Relaxed structures: amorphous Ba37Ti31Hf19Si13 oxide

A learned potential made each cell by melting and quenching, and DFT then relaxed it at 0 K.

A cell of the glass, with its volume free (Ba14Hf7O62Si5Ti12), relaxed in r2SCAN+rVV10:
100
Lattice="11.4815 0 0 0 11.4815 0 0 0 11.4815" pbc="T T T"
Ba 6.966 2.497 0.019
O 3.887 6.523 0.125
O 7.109 10.159 0.306
O 2.807 4.133 0.432
Ba 0.15 4.166 0.396
Ba 0.802 9.19 0.359
O 10.68 0.341 0.635
O 9.867 9.213 0.625
O 6.254 7.63 0.77
O 4.378 1.752 0.963
O 3.543 10.546 0.998
Hf 8.969 10.843 1.032
Hf 5.364 9.451 1.13
Ti 3.325 3.04 1.718
O 8.348 1.316 1.985
O 9.194 4.456 2.099
O 2.186 1.438 2.15
Ti 3.972 0.326 2.292
O 11.21 2.398 2.389
O 5.616 11.06 2.372
Ba 2.766 6.169 2.543
Ti 9.416 2.621 2.63
Ba 6.567 5.858 2.588
O 4.576 4.061 2.718
O 9.055 7.401 2.782
O 4.377 8.529 2.75
O 1.669 8.597 2.779
O 8.502 10.071 2.929
O 1.917 3.676 3.063
Si 1.151 2.216 3.18
Ti 9.758 5.764 3.375
Si 3.015 9.169 3.445
O 3.045 10.776 3.636
Si 8.427 8.649 3.715
O 4.581 1.687 3.818
O 11.467 5.83 3.801
O 6.702 3.43 4.039
O 6.856 8.206 3.964
Si 5.088 3.212 4.068
Ba 7.021 0.364 4.327
O 9.28 2.546 4.365
O 4.934 6.262 4.487
O 0.949 1.695 4.666
O 8.719 5.507 4.774
Ti 5.175 8.139 4.926
O 3.198 8.471 4.92
Ba 0.24 8.226 5.064
O 9.212 8.755 5.113
O 4.523 3.769 5.494
Hf 8.054 3.702 5.737
O 5.473 9.932 5.675
Ba 1.005 4.311 6.031
Ba 2.472 0.002 6.091
Ba 10.362 0.984 6.327
Ti 4.874 5.538 6.279
O 7.485 1.924 6.364
O 3.145 5.949 6.561
O 5.523 7.46 6.583
O 9.735 3.692 6.838
O 6.824 4.98 6.863
O 0.26 10.143 6.854
O 0.663 6.81 7.214
Ba 8.19 7.456 7.185
O 1.338 2.015 7.541
Ti 5.108 9.82 7.476
O 3.438 9.097 7.612
Ba 5.453 2.216 7.742
O 4.44 11.442 7.782
Hf 2.599 7.32 7.996
O 4.771 4.686 8.229
Ti 11.458 9.506 8.535
O 6.779 9.829 8.459
O 10.027 1.561 8.643
O 10.152 8.233 8.808
Hf 9.577 3.532 8.878
Si 1.312 2.744 8.982
O 0.224 4.016 8.957
Ti 6.447 5.044 8.988
O 7.532 3.546 9.121
O 9.568 5.581 9.128
O 4.208 6.889 9.132
Hf 11.393 6.469 9.178
O 1.288 8.434 9.243
O 2.856 3.152 9.372
O 1.928 5.87 9.385
O 6.828 6.775 9.516
O 11.439 10.843 9.707
O 5.913 0.692 10.04
Ti 7.029 10.815 10.021
Hf 3.575 4.991 10.08
Ba 3.243 0.313 10.234
O 0.846 1.841 10.281
Ti 10.547 1.021 10.401
O 8.635 0.129 10.473
O 5.611 4.664 10.626
Ti 5.218 7.368 10.618
O 4.899 9.186 10.621
O 9.746 2.797 10.861
O 11.354 6.639 11.161
Ba 8.794 7.222 11.28

A cell of the glass, with its volume free (Ba14Hf7O62Si5Ti12), relaxed in r2SCAN+rVV10:
100
Lattice="11.6326 0 0 0 11.6326 0 0 0 11.6326" pbc="T T T"
Ti 7.844 6.447 0.178
O 0.012 4.004 0.435
O 8.196 8.302 0.375
Hf 10.065 9.114 0.405
Ba 2.806 3.793 0.466
O 9.042 5.256 0.614
Ti 4.372 0.568 0.756
O 4.879 8.382 0.779
O 9.631 1.733 0.868
O 3.09 6.556 1.037
Si 3.278 8.203 1.017
O 2.653 11.267 1.112
O 5.972 11.608 1.193
Hf 5.172 6.305 1.375
O 11.036 7.825 1.48
O 0.114 0.82 1.561
Ti 11.285 2.745 1.681
Ba 7.137 2.949 1.666
O 9.627 10.61 1.795
O 7.07 6.446 1.977
O 3.742 1.588 2.209
O 4.759 4.521 2.229
Ti 1.952 0.952 2.324
O 1.326 2.775 2.488
O 2.918 8.707 2.549
Ti 9.801 0.586 2.663
Ba 7.004 9.63 2.695
Ba 10.064 5.81 3.038
O 10.232 2.775 3.169
O 5.137 7.351 3.279
O 8.296 0.546 3.683
Si 3.921 8.317 3.827
O 1.859 0.29 3.905
O 8.439 7.568 3.93
Ti 4.555 3.881 4.047
O 7.791 4.762 3.972
O 10.732 0.081 4.166
O 5.818 2.663 4.187
Hf 6.788 6.363 4.252
Ba 0.811 9.503 4.324
O 4.682 9.646 4.323
O 3.109 3.172 4.735
Ba 4.282 0.671 4.897
O 2.99 7.479 4.858
O 4.966 5.415 5.106
Ba 0.62 2.376 5.18
O 7.823 9.866 5.235
Ti 9.206 11.122 5.217
Ba 8.158 2.848 5.479
O 10.659 7.002 5.669
Hf 8.879 8.154 5.81
O 10.282 9.73 5.816
O 10.609 4.291 5.914
O 7.109 7.105 6.121
Ti 3.463 6.121 6.23
O 2.314 10.27 6.23
O 6.348 0.571 6.502
O 9.18 0.504 6.701
Ti 11.277 5.675 6.735
O 1.532 5.636 6.831
Ba 5.463 9.443 6.772
O 4.236 7.205 7.32
O 3.755 4.597 7.358
O 1.079 0.707 7.49
Si 2.248 11.108 7.563
O 3.692 0.219 7.821
Ti 7.516 0.452 7.751
O 9.104 8.103 7.866
O 7.963 2.485 8.212
O 7.468 10.385 8.248
O 0.458 3.495 8.327
Ti 2.258 4.354 8.351
Ba 10.535 10.292 8.396
O 10.577 6.014 8.508
Ba 5.845 5.653 8.642
O 5.445 3.1 8.915
O 1.764 10.28 8.888
Ti 0.786 1.81 8.966
O 2.647 2.566 9.106
Si 9.535 7.163 9.089
Hf 4.307 1.427 9.384
Si 6.88 2.508 9.428
O 6.43 0.896 9.465
O 10.662 1.393 9.503
O 2.459 5.267 9.804
O 8.29 6.401 9.802
Ba 9.779 3.879 10.052
O 10.37 8.062 10.173
O 1.197 0.949 10.643
O 4.011 11.331 10.557
Ba 6.715 10.14 10.687
O 9.28 10.804 10.744
O 7.436 3.157 10.753
Hf 2.024 10.654 10.877
Ba 0.706 6.608 11.167
Hf 10.694 0.447 11.303
O 4.524 2.074 11.328
O 6.074 5.895 11.29
O 0.077 10.267 11.365
O 2.347 8.746 11.472

A cell of the glass, with its volume free (Ba14Hf8O62Si5Ti11), relaxed in r2SCAN+rVV10:
100
Lattice="11.6591 0 0 0 11.6591 0 0 0 11.6591" pbc="T T T"
Si 11.387 8.317 0.106
O 4.382 10.61 0.249
O 8.701 4.589 0.425
O 10.685 9.749 0.476
Ba 1.884 11.231 0.532
O 8.916 0.383 0.62
O 1.325 8.42 0.55
Ba 5.559 8.452 0.841
Ti 7.559 5.774 1.022
O 10.56 7.281 1.035
O 6.238 0.604 1.092
O 8.097 9.471 1.228
Ti 4.223 4.969 1.356
O 3.491 6.717 1.447
O 11.091 2.825 1.538
O 6.03 4.906 1.674
Ti 2.015 7.632 2.107
Hf 7.761 0.026 2.356
O 3.63 3.611 2.436
O 8.392 6.809 2.374
Hf 9.657 8.736 2.394
Ba 10.415 4.981 2.53
O 1.301 6.013 2.698
O 1.777 0.935 2.812
O 0.028 8.645 3.09
O 8.109 1.714 3.172
O 2.665 8.816 3.225
O 9.387 10.674 3.226
Ti 2.452 2.438 3.319
O 5.918 7.377 3.445
Ba 10.725 1.313 3.736
O 1.115 3.528 3.916
O 6.743 10.663 3.891
Ba 6.195 3.193 3.96
Ti 7.483 7.022 4.162
O 8.968 8.366 4.224
Ti 1.526 5.316 4.368
Ti 1.034 8.698 4.631
O 7.738 5.29 4.786
O 3.413 2.21 4.903
O 11.501 5.565 4.983
Ba 4.737 9.033 4.978
O 2.095 7.091 5.136
Hf 8.167 10.1 5.119
O 1.427 10.146 5.495
O 2.804 4.73 5.703
O 7.135 8.146 5.684
O 9.198 0.054 5.777
O 11.295 8.071 5.827
O 9.897 3.113 5.918
Si 3.359 3.243 6.206
O 7.374 2.797 6.312
Si 11.234 6.527 6.288
O 4.89 3.491 6.627
Hf 8.428 4.622 6.682
O 9.903 5.956 6.938
O 7.052 10.273 6.885
Hf 9.058 1.614 6.979
Hf 2.744 6.489 7.115
Ba 2.483 0.056 7.203
O 4.54 7.418 7.203
O 2.361 2.595 7.289
O 5.062 0.834 7.424
O 0.678 6.24 7.441
Ti 6.101 2.317 7.624
Ti 7.39 8.106 7.594
O 7.432 6.164 7.701
O 10.85 1.124 7.87
Ba 0.059 3.685 7.98
Ba 11.464 9.29 8.127
O 7.53 1.028 8.294
O 2.347 8.152 8.284
O 8.964 8.441 8.258
O 8.984 3.626 8.38
O 3.065 5.176 8.505
O 4.181 10.372 8.513
Hf 6.136 11.042 8.521
Ti 4.152 8.565 8.745
O 6.19 8.792 8.818
O 6.02 3.229 9.139
Ba 5.546 5.684 9.332
Si 11.1 0.542 9.386
O 0.919 11.55 9.448
O 9.957 11.055 9.653
Ba 3.455 2.621 9.788
Ba 9.465 6.082 9.813
O 5.271 0.818 10.175
O 11.344 7.882 10.232
O 4.168 7.776 10.33
O 10.806 1.794 10.376
Ba 1.967 6.342 10.493
O 6.881 10.696 10.64
Ba 8.005 2.375 10.696
O 0.15 4.444 10.656
O 7.19 6.723 11.249
Hf 8.875 10.459 11.268
O 3.972 4.6 11.353
Si 5.597 11.548 11.44
O 1.76 2.098 11.598
Ti 0.154 2.863 11.571

A cell of the glass, with its volume free (Ba14Hf7O62Si5Ti12), relaxed in r2SCAN+rVV10:
100
Lattice="11.66 0 0 0 11.66 0 0 0 11.66" pbc="T T T"
O 4.76 1.897 0.024
Ti 5.878 0.422 0.182
O 7.656 11.06 0.165
Ba 0.481 11.628 0.248
O 6.837 3.941 0.443
O 9.154 5.142 0.739
O 7.915 8.014 0.727
Hf 8.597 1.183 0.781
O 4.927 6.554 0.884
Hf 10.891 3.438 1.225
O 2.277 9.499 1.31
Hf 8.96 9.757 1.347
Ti 3.363 7.941 1.379
Si 7.975 4.266 1.533
Ba 0.056 6.86 1.472
O 5.122 11.059 1.456
Ba 4.285 4.099 1.831
O 2.468 0.554 1.938
O 8.923 2.955 1.909
O 9.677 11.579 1.882
O 6.828 1.238 1.959
O 0.297 1.972 2.119
O 2.373 6.904 2.444
O 10.125 8.711 2.508
O 4.444 8.775 2.578
O 11.196 4.628 2.699
Hf 3.427 10.56 2.652
O 7.434 5.021 2.81
O 7.385 9.985 2.798
Si 1.717 1.648 2.871
Ba 6.497 7.408 3.106
Ti 6.438 11.514 3.111
O 2.562 2.932 3.275
O 4.82 11.47 3.991
O 1.35 0.893 4.293
O 4.954 4.799 4.352
O 2.438 10.018 4.363
Ba 9.578 10.231 4.559
O 7.413 0.119 4.805
Ba 11.256 3.019 4.952
Ba 1.836 7.471 4.952
O 4.48 7.315 5.23
Ba 7.578 4.344 5.269
Ba 3.86 2.236 5.427
Si 4.552 5.741 5.591
O 7.859 8.52 5.553
Ti 1.548 11.148 5.576
O 6.315 2.28 5.859
Ba 5.49 9.586 5.914
Si 7.493 1.213 6.047
O 11.441 11.166 6.031
O 8.937 1.955 6.111
O 3.083 5.358 6.241
O 0.067 5.157 6.439
O 1.596 2.771 6.596
O 5.687 5.421 6.726
O 10.253 8.853 6.789
O 2.35 0.366 6.895
O 1.494 9.432 6.886
Ti 8.475 8.102 7.176
O 8.442 6.254 7.29
Hf 1.643 4.591 7.382
O 7.237 0.402 7.505
Ti 11.549 9.905 7.542
O 4.63 11.095 7.753
O 6.755 8.133 7.944
Hf 1.266 1.551 8.262
Hf 6.591 6.06 8.368
O 11.353 2.745 8.49
Ti 5.671 0.495 8.63
O 0.054 11.558 8.628
Ba 10.253 5.1 8.807
Ba 9.424 1.177 8.89
O 4.981 2.127 9.072
O 2.36 3.312 9.084
O 7.072 4.128 9.1
O 1.125 5.562 9.081
O 9.014 8.984 9.095
O 4.982 6.711 9.324
O 0.066 8.99 9.278
Ba 2.79 9.879 9.304
O 2.397 0.824 9.928
Si 10.31 8.821 10.049
O 7.692 6.457 10.117
O 5.392 11.24 10.236
Ti 3.369 2.312 10.441
Ti 6.168 3.284 10.4
Ba 6.394 8.898 10.413
O 4.574 4.296 10.638
Ti 1.546 4.541 10.58
O 10.286 7.281 10.729
O 7.251 1.673 10.764
Ti 4.172 6.291 10.909
O 3.629 8.123 11.066
O 10.237 9.802 11.348
O 11.566 4.567 11.357
O 10.205 1.858 11.475
O 2.433 5.804 11.496
Ti 8.707 6.689 11.482
O 2.221 3.043 11.639

A cell of the glass, with its volume free (Ba14Hf7O62Si5Ti12), relaxed in r2SCAN+rVV10:
100
Lattice="11.4791 0 0 0 11.4791 0 0 0 11.4791" pbc="T T T"
O 10.914 4.812 0.023
O 1.278 6.86 0.039
O 10.159 2.161 0.244
O 1.049 0.166 0.272
O 8.212 4.194 0.391
Ti 6.873 5.513 0.492
Ba 7.134 1.619 0.935
O 5.336 6.801 0.885
O 9.933 10.829 0.874
O 8.003 6.958 0.952
Ba 0.773 9.337 1.36
Hf 9.818 3.724 1.599
Ba 5.042 9.964 1.612
O 3.912 2.091 1.671
O 3.146 8.055 1.727
Ti 4.327 3.868 1.765
O 6.093 4.205 1.762
Si 4.251 6.942 2.077
O 3.55 5.501 2.407
O 0.241 3.513 2.51
Ba 0.846 6.089 2.56
Ti 8.826 7.004 2.596
O 9.622 5.406 2.742
O 10.119 8.177 2.665
O 8.687 2.596 2.751
O 5.826 0.673 3.094
O 3.228 11.027 3.087
Ba 9.397 0.042 3.319
Ti 4.149 1.205 3.382
O 5.033 7.553 3.385
O 7.032 9.312 3.409
O 2.004 1.751 3.718
O 0.317 10.609 3.701
O 4.432 3.152 3.905
O 7.508 6.758 3.971
Ti 0.851 2.998 4.147
Si 6.442 7.998 4.145
Ba 6.985 4.078 4.219
O 2.147 4.364 4.431
O 10.838 1.787 4.635
Hf 1.881 11.302 4.631
O 0.547 6.914 4.904
Si 3.657 4.069 5.057
O 3.909 0.566 5.316
O 4.695 5.262 5.359
Ba 10.53 8.949 5.356
Ba 3.187 7.411 5.491
O 6.003 8.235 5.675
O 11.104 4.05 5.773
Ba 6.296 10.844 5.757
O 1.969 9.766 5.918
O 8.909 11.179 5.85
Ti 10.051 2.609 5.999
O 1.605 1.304 6.323
O 8.217 2.998 6.307
O 5.735 1.987 6.482
O 3.338 3.292 6.463
Hf 0 5.997 6.554
O 9.53 6.737 6.612
O 1.936 5.541 6.959
Hf 3.749 1.374 7.159
Si 7.051 2.325 7.334
Ba 6.43 6.301 7.383
O 0.3 7.892 7.544
O 10.457 1.786 7.57
O 11.337 10.734 7.553
Ti 0.662 0.843 7.805
Hf 9.289 11.172 7.81
Hf 1.694 9.279 7.891
O 7.732 1.042 8.034
O 3.275 8.199 7.986
Ti 2.689 4.445 8.146
O 9.002 9.231 8.141
O 2.389 11.41 8.261
O 5.013 0.187 8.367
O 6.705 3.539 8.374
Ti 9.673 7.36 8.421
O 4.264 5.212 8.58
O 10.788 5.6 8.586
O 3.434 2.701 8.877
O 8.176 6.777 9.112
Ba 9.192 3.826 9.49
O 0.755 1.273 9.625
O 1.683 4.903 9.61
Hf 5.079 3.672 9.739
O 9.66 0.007 9.811
Si 5.266 0.267 9.969
O 1.654 9.588 10.009
O 10.533 7.607 10.175
Ti 2.079 11.305 10.204
O 6.268 5.255 10.345
Ba 3.478 7.101 10.33
O 5.657 1.834 10.356
Ti 0.126 6.091 10.386
Ba 8.474 9.145 10.839
O 6.322 10.804 10.77
O 3.822 11.437 10.76
Ti 10.677 0.498 11.203
Ba 1.59 2.974 11.47
O 4.006 4.134 11.451

A cell of the glass, with its volume free (Ba14Hf7O62Si5Ti12), relaxed in r2SCAN+rVV10:
100
Lattice="11.6855 0 0 0 11.6855 0 0 0 11.6855" pbc="T T T"
O 3.624 4.945 0.315
Ba 8.686 7.069 0.631
O 5.723 1.774 0.735
O 11.223 5.752 0.829
O 1.012 9.282 0.903
O 1.523 1.57 1.062
Ba 3.277 10.908 1.15
Ba 2.336 7.031 1.362
O 9.443 1.778 1.49
O 5.849 9.687 1.551
O 6.09 4.964 1.76
O 9.976 8.941 1.932
Ba 8.277 10.843 1.942
Hf 11.467 1.838 2.024
O 11.153 11.502 1.98
Ti 11.535 9.751 2.169
Ba 3.557 3.084 2.456
O 0.161 3.869 2.596
O 3.687 8.629 2.59
Ba 7.301 2.808 2.67
Ti 11.027 5.537 2.682
O 9.234 5.57 2.828
O 6.236 7.427 2.808
Si 5.253 8.762 2.76
Si 5.832 5.848 3.116
O 0.221 7.121 3.224
O 4.283 5.717 3.467
O 3.476 0.231 3.615
O 0.051 1.799 3.997
O 0.643 9.726 3.95
O 5.613 9.475 4.171
O 6.941 5.451 4.257
O 8.491 10.427 4.42
O 5.365 3.032 4.492
O 2.139 3.876 4.529
O 6.436 0.553 4.584
Ti 0.442 3.558 4.595
Ti 8.837 5.014 4.712
O 10.956 5.064 4.729
Ti 0.208 8.185 4.717
O 8.765 3.275 4.875
Hf 4.68 11.131 4.857
Ba 7.566 8.134 5.325
Ba 1.378 0.3 5.526
Ti 7.857 11.413 5.733
O 10.357 8.567 5.757
Ti 5.813 2.001 5.864
Ba 3.947 5.186 5.926
O 1.369 7.511 5.946
O 3.29 10.153 6.054
O 4.425 0.885 6.324
O 8.845 5.882 6.258
O 0.418 2.898 6.42
O 6.868 10.274 6.627
O 7.409 1.43 6.799
O 9.698 11.131 6.788
Ti 2.505 8.765 6.865
Si 10.586 9.75 6.964
O 0.521 9.964 6.962
Ba 9.558 2.544 7.232
O 3.877 7.631 7.192
O 5.301 3.274 7.276
Ba 10.848 6.421 7.565
Ti 1.16 3.194 8.072
O 2.558 4.361 8.056
O 10.128 8.998 8.343
O 1.412 1.488 8.624
O 7.62 4.327 8.622
O 2.547 9.216 8.663
Ti 6.102 3.199 8.827
O 11.377 4.042 8.769
Ba 3.911 11.635 8.76
Ba 8.001 10.576 9.049
Hf 4.2 8.127 9.271
O 5.894 9.063 9.319
O 6.132 1.512 9.619
O 4.427 6.247 9.783
O 9.058 2.864 10.042
O 4.959 3.879 10.011
Si 8.482 4.397 10.008
Hf 2.967 4.856 10.026
O 9.709 5.468 10.132
Ba 0.476 9.628 10.106
O 1.331 6.026 10.308
O 1.63 3.384 10.442
O 10.82 0.493 10.594
O 2.121 11.551 10.613
Hf 1.004 1.434 10.744
Hf 11.564 4.676 10.805
O 5.545 11.161 11.009
O 3.936 8.796 11.117
Si 6.268 0.92 11.181
O 7.471 4.667 11.224
O 7.921 0.683 11.263
Ti 9.568 1.631 11.323
O 7.784 9.362 11.332
Ti 5.996 9.148 11.355
Hf 5.559 5.373 11.498
O 11.138 2.844 11.681
O 6.12 7.254 11.651
